Relaxed point defects in MgMo2O4 (Fd-3m)

Each is one defect in a periodic cell, named by the atoms that it adds and removes. Nearby atoms may have rearranged, and its site needn't be the most stable one. Unless it was free, the lattice is the bulk crystal's, which may come from another functional.

One Mo vacancy (Mg16Mo31O64, net moment 2 μB), relaxed in r2SCAN+U:
111
Lattice="0 -8.7406 -8.7406 0 -8.7406 8.7406 -8.8683 8.7406 0" pbc="T T T"
O -2.283 -6.578 -6.605
O -6.757 -2.185 -6.596
O -0.103 -8.809 -6.538
Mo -2.242 -8.721 -6.528
Mo -4.437 -6.581 -6.517
O -4.513 -4.432 -6.535
Mo -6.659 -4.335 -6.522
Mg -1.073 -5.477 -5.453
Mg -5.571 -1.046 -5.455
O -0.159 -10.861 -4.383
O -2.169 -8.859 -4.384
Mo -0.048 -8.731 -4.399
O -4.517 -6.487 -4.376
O -6.59 -4.425 -4.376
Mo -4.443 -4.339 -4.396
Mo -2.245 -2.221 -4.402
O -2.288 -4.369 -4.31
O -4.396 -2.189 -4.31
O -6.774 0.174 -4.33
O -8.676 2.137 -4.338
Mg -3.341 -7.666 -3.274
Mg -7.819 -3.287 -3.278
O -2.307 -10.939 -2.251
O -8.81 0.016 -2.253
O -6.682 2.207 -2.278
O -4.545 -8.765 -2.161
Mo -6.675 -8.709 -2.158
O -6.758 -6.564 -2.238
O -2.113 -6.516 -2.186
O -4.368 -4.354 -2.245
Mo -2.221 -4.364 -2.156
O -0.077 -4.442 -2.173
Mo -4.467 -2.213 -2.16
O -2.324 -2.221 -2.249
O -6.622 -2.102 -2.178
O -4.538 -0.071 -2.157
Mo -6.674 0.055 -2.164
Mo -8.835 2.154 -2.184
O -0.108 -13.173 -2.147
Mg -1.126 -9.84 -1.096
Mg -5.551 -5.471 -1.097
Mg -1.134 -1.1 -1.098
Mg -5.526 3.309 -1.058
O -2.135 -13.183 -0.05
O -0.085 -15.233 -0.013
Mo -0.007 -13.087 -0.022
O -4.54 -10.847 0.001
O -6.596 -8.792 -0.014
Mo -4.449 -8.712 -0.03
Mo -2.223 -6.586 -0.038
O -0.076 -6.498 -0.044
O -2.166 -4.434 -0.01
Mo -0.015 -4.344 -0.027
Mo -6.667 -2.209 -0.034
O -4.529 -2.137 -0.017
O -6.6 -0.069 -0.031
Mo -4.451 0.015 -0.019
Mo -2.231 2.16 -0.03
Mo -6.667 6.536 -0.02
O -2.301 -8.724 0.059
O -4.358 -6.563 0.053
O -6.726 -4.36 0.11
O -8.802 -2.202 0.063
O -2.312 0.011 0.066
O -4.371 2.145 0.083
O -6.755 4.394 0.08
O -8.82 6.536 0.066
Mg -3.342 -12.033 1.054
Mg -7.786 -7.657 1.096
Mg -3.371 -3.303 1.118
Mg -7.769 1.098 1.095
O -4.366 -8.714 2.125
O -2.305 -6.574 2.117
O -4.698 -4.466 2.079
O -8.742 -4.36 2.13
O -6.716 -2.242 2.136
O -4.381 0.015 2.127
O -8.797 4.386 2.113
Mo -0.011 -10.952 2.209
O -2.148 -10.876 2.193
O -0.083 -8.809 2.196
Mo -2.231 -8.721 2.208
Mo -4.444 -6.571 2.205
O -6.592 -6.489 2.217
Mo -6.608 -4.356 2.216
Mo -0.031 -2.217 2.21
O -2.186 -2.143 2.231
O -6.582 2.251 2.21
Mg -1.113 -5.46 3.264
Mg -5.524 -1.115 3.307
O -6.825 -4.493 4.209
O -0.102 -10.87 4.347
Mo -0.019 -8.72 4.343
O -4.622 -6.717 4.324
Mo -6.525 -6.466 4.347
O -2.161 -8.815 4.351
O -2.113 -4.206 4.384
Mo -2.313 -2.285 4.357
O -6.741 0.011 4.427
O -8.811 2.161 4.429
Mo -6.665 2.159 4.355
O -4.225 -2.075 4.466
Mg -3.341 -7.671 5.478
Mg -7.78 -3.268 5.466
Mo -2.314 -4.337 6.522
O -8.826 0.019 6.489
Mo -0.038 -6.572 6.582
O -2.181 -6.498 6.566
Mo -4.457 -2.226 6.58
O -6.611 -2.119 6.576
O -4.37 -4.28 6.695
